Relaxed structures: I4/mmm WSi2(001) on I4/mcm Fe2B(001)

5 cells of WSi2(001) on 2 of Fe2B(001), with [2-10] along [1-10]; the film is strained by +0.3% and +0.3% in the plane and +0.1% along its normal. The learned potential PET-MAD placed the film on the substrate, for up to three pairs of terminations. DFT then relaxed up to 6 Å on each side of the interface, with the rest of the substrate held and the rest of the film rigid, and the same atoms of each slab alone.

The strained slab of I4/mmm WSi2(001) alone (30 Si and 15 W atoms), relaxed in r2SCAN+rVV10:
45
Lattice="5.0809 5.0809 0 -5.0809 5.0809 0 0 0 24" pbc="T T F"
Si 1.015 2.035 6.912
Si -3.05 4.067 6.912
Si -0.001 5.083 6.912
Si 3.047 6.1 6.912
Si -1.018 8.132 6.912
W -0.001 0.003 8.126
W -1.018 3.051 8.126
W 2.031 4.067 8.126
W -2.034 6.1 8.126
W 1.015 7.116 8.126
Si 1.015 2.035 9.411
Si -3.05 4.067 9.411
Si -0.002 5.083 9.411
Si 3.047 6.1 9.411
Si -1.018 8.132 9.411
Si -0.002 0.003 10.712
Si -1.018 3.051 10.712
Si 2.03 4.068 10.712
Si -2.035 6.1 10.712
Si 1.014 7.116 10.712
W 1.014 2.035 12
W -3.051 4.068 12
W -0.002 5.084 12
W 3.046 6.1 12
W -1.018 8.132 12
Si -0.003 0.004 13.286
Si -1.019 3.053 13.286
Si 2.029 4.069 13.286
Si -2.035 6.102 13.286
Si 1.013 7.118 13.286
Si 1.012 2.039 14.59
Si -3.053 4.071 14.59
Si -0.004 5.088 14.59
Si 3.044 6.104 14.59
Si -1.021 8.136 14.59
W -0.003 0.006 15.842
W -1.02 3.055 15.842
W 2.029 4.071 15.842
W -2.036 6.103 15.842
W 1.013 7.119 15.842
Si 1.014 2.042 17.11
Si -3.051 4.074 17.11
Si -0.003 5.09 17.11
Si 3.046 6.106 17.11
Si -1.019 8.139 17.11

The interface (24 B, 48 Fe, 30 Si and 15 W atoms), relaxed in r2SCAN+rVV10:
117
Lattice="5.0809 5.0809 0 -5.0809 5.0809 0 0 0 38.4" pbc="T T F"
B 0 0 7.43
B -2.54 2.54 7.43
B 2.54 2.54 7.43
B 0 5.081 7.43
Fe 0.849 1.692 8.487
Fe -0.849 3.389 8.487
Fe -3.389 4.232 8.487
Fe 1.692 4.232 8.487
Fe -1.692 5.93 8.487
Fe 3.389 5.93 8.487
Fe 0.849 6.773 8.487
Fe -0.849 8.47 8.487
B 0 0 9.543
B -2.54 2.54 9.543
B 2.54 2.541 9.543
B 0 5.081 9.543
Fe -0.849 1.692 10.6
Fe 0.849 3.389 10.6
Fe -1.692 4.232 10.6
Fe 3.389 4.232 10.6
Fe -3.389 5.93 10.6
Fe 1.692 5.93 10.6
Fe -0.849 6.773 10.6
Fe 0.849 8.47 10.6
B 0 0 11.656
B -2.54 2.54 11.656
B 2.54 2.541 11.656
B 0 5.081 11.656
Fe 0.849 1.692 12.713
Fe -0.849 3.389 12.713
Fe -3.389 4.232 12.713
Fe 1.692 4.232 12.713
Fe -1.692 5.93 12.713
Fe 3.389 5.93 12.713
Fe 0.849 6.773 12.713
Fe -0.849 8.47 12.713
B 0 0 13.769
B -2.54 2.54 13.769
B 2.54 2.541 13.769
B 0 5.081 13.769
Fe -0.86 1.696 14.842
Fe 0.837 3.374 14.823
Fe -1.696 4.222 14.842
Fe 3.374 4.243 14.823
Fe -3.375 5.918 14.823
Fe 1.696 5.94 14.842
Fe -0.838 6.787 14.823
Fe 0.859 8.466 14.842
B -0.001 0 15.87
B 2.54 2.54 15.908
B -0.001 5.081 15.871
B 2.54 7.621 15.96
Fe 0.832 1.68 16.915
Fe 1.679 4.248 16.915
Fe -1.681 5.913 16.915
Fe -0.834 8.482 16.915
Fe -0.829 3.406 16.983
Fe -3.408 4.252 16.983
Fe 3.406 5.909 16.983
Fe 0.827 6.755 16.983
B 2.539 2.54 17.845
B 2.539 7.621 17.938
B -0.001 5.08 18.07
B 5.08 5.08 18.071
Fe 0.964 3.421 19.044
Fe 3.421 4.114 19.044
Fe -3.423 6.047 19.044
Fe -0.968 6.739 19.044
Fe -0.851 1.808 19.052
Fe -1.811 4.231 19.052
Fe 1.808 5.93 19.052
Fe 0.848 8.352 19.052
Si 2.538 2.54 20.644
Si -0.485 3.593 20.78
Si -3.596 4.597 20.78
Si 3.591 5.563 20.78
Si 0.481 6.567 20.78
W 0.511 1.54 21.933
W 1.538 4.567 21.933
W -1.543 5.594 21.933
W 2.538 7.621 21.914
W -0.516 8.621 21.933
Si 2.538 2.54 23.218
Si -0.508 3.567 23.241
Si -3.571 4.575 23.241
Si 3.565 5.586 23.241
Si 0.503 6.593 23.241
Si 0.507 1.526 24.541
Si 1.525 4.57 24.541
Si -1.53 5.59 24.541
Si 2.538 7.62 24.536
Si -0.513 8.633 24.541
W 2.538 2.54 25.826
W -0.511 3.556 25.826
W -3.559 4.572 25.826
W 3.554 5.588 25.826
W 0.505 6.604 25.826
Si 0.507 1.522 27.112
Si 1.523 4.571 27.112
Si -1.525 5.587 27.112
Si 2.54 7.619 27.112
Si -0.509 8.636 27.112
Si -0.507 3.553 28.416
Si -3.555 4.57 28.416
Si 3.558 5.586 28.416
Si 0.509 6.602 28.416
Si -2.539 7.618 28.416
W 0.509 1.522 29.668
W 1.525 4.571 29.668
W -1.524 5.587 29.668
W 2.541 7.619 29.668
W -0.507 8.635 29.668
Si -0.504 3.555 30.936
Si -3.553 4.571 30.936
Si 3.56 5.588 30.936
Si 0.512 6.604 30.936
Si -2.537 7.62 30.936
